Relaxed surfaces of NaAlSi (P4/nmm)

Miller indices refer to the conventional cell with roughly a = 4.1 Å, c = 7.4 Å. A slab's termination, or an adsorbate's site, needn't be the most stable one. Unless it was free, the lattice is the bulk crystal's, which may come from another functional.

A (001) slab with CO added as an adsorbate (Al4CNa4OSi4), relaxed in RPBE with the first 8 atoms held:
14
Lattice="4.1724 4.1724 0 -4.1724 4.1724 0 0 0 20.2394" pbc="T T F"
Na 1.043 1.043 6.235
Na 1.043 5.215 6.235
Si -1.043 3.129 7.305
Si 3.129 3.129 7.305
Al -1.043 1.043 8.87
Al -3.129 3.129 8.87
Al 1.043 3.129 8.87
Al -1.043 5.215 8.87
Si 1.043 1.043 10.426
Si 1.043 5.216 10.426
Na -1.041 3.129 11.51
Na -1.03 7.302 11.578
C 2.281 3.129 14.153
O 1.71 3.129 15.147

A (001) slab with Na2 beyond the crystal's formula (Al8Na10Si8), relaxed in r2SCAN:
26
Lattice="4.1038 0 0 0 8.2076 0 0 0 31.4343" pbc="T T F"
Na 3.078 1.03 7.171
Na 1.026 3.153 9.449
Na 1.026 7.121 9.452
Si 3.078 1.034 10.531
Si 3.078 5.136 10.549
Al 1.026 1.032 12.055
Al 3.078 3.082 12.065
Al 1.026 5.136 12.077
Al 3.078 7.191 12.064
Si 1.026 3.075 13.584
Si 1.026 7.196 13.582
Na 3.078 1.027 14.709
Na 3.078 5.137 14.706
Na 1.026 3.07 16.728
Na 1.026 7.18 16.726
Si 3.078 1.011 17.853
Si 3.078 5.133 17.851
Al 1.026 1.017 19.371
Al 3.078 3.072 19.357
Al 1.026 5.126 19.37
Al 3.078 7.175 19.379
Si 1.026 3.072 20.885
Si 1.026 7.174 20.903
Na 3.078 1.086 21.983
Na 3.078 5.054 21.985
Na 1.026 7.178 24.263

A (001) slab with Na2 beyond the crystal's formula (Al4Na6Si4), relaxed in r2SCAN:
14
Lattice="4.1038 0 0 0 4.1038 0 0 0 31.4343" pbc="T T F"
Na 3.078 3.078 7.081
Na 1.026 1.026 9.43
Si 3.078 3.078 10.529
Al 3.078 1.026 12.058
Al 1.026 3.078 12.058
Si 1.026 1.026 13.579
Na 3.078 3.078 14.708
Na 1.026 1.026 16.726
Si 3.078 3.078 17.856
Al 3.078 1.026 19.376
Al 1.026 3.078 19.376
Si 1.026 1.026 20.905
Na 3.078 3.078 22.004
Na 1.026 1.026 24.353
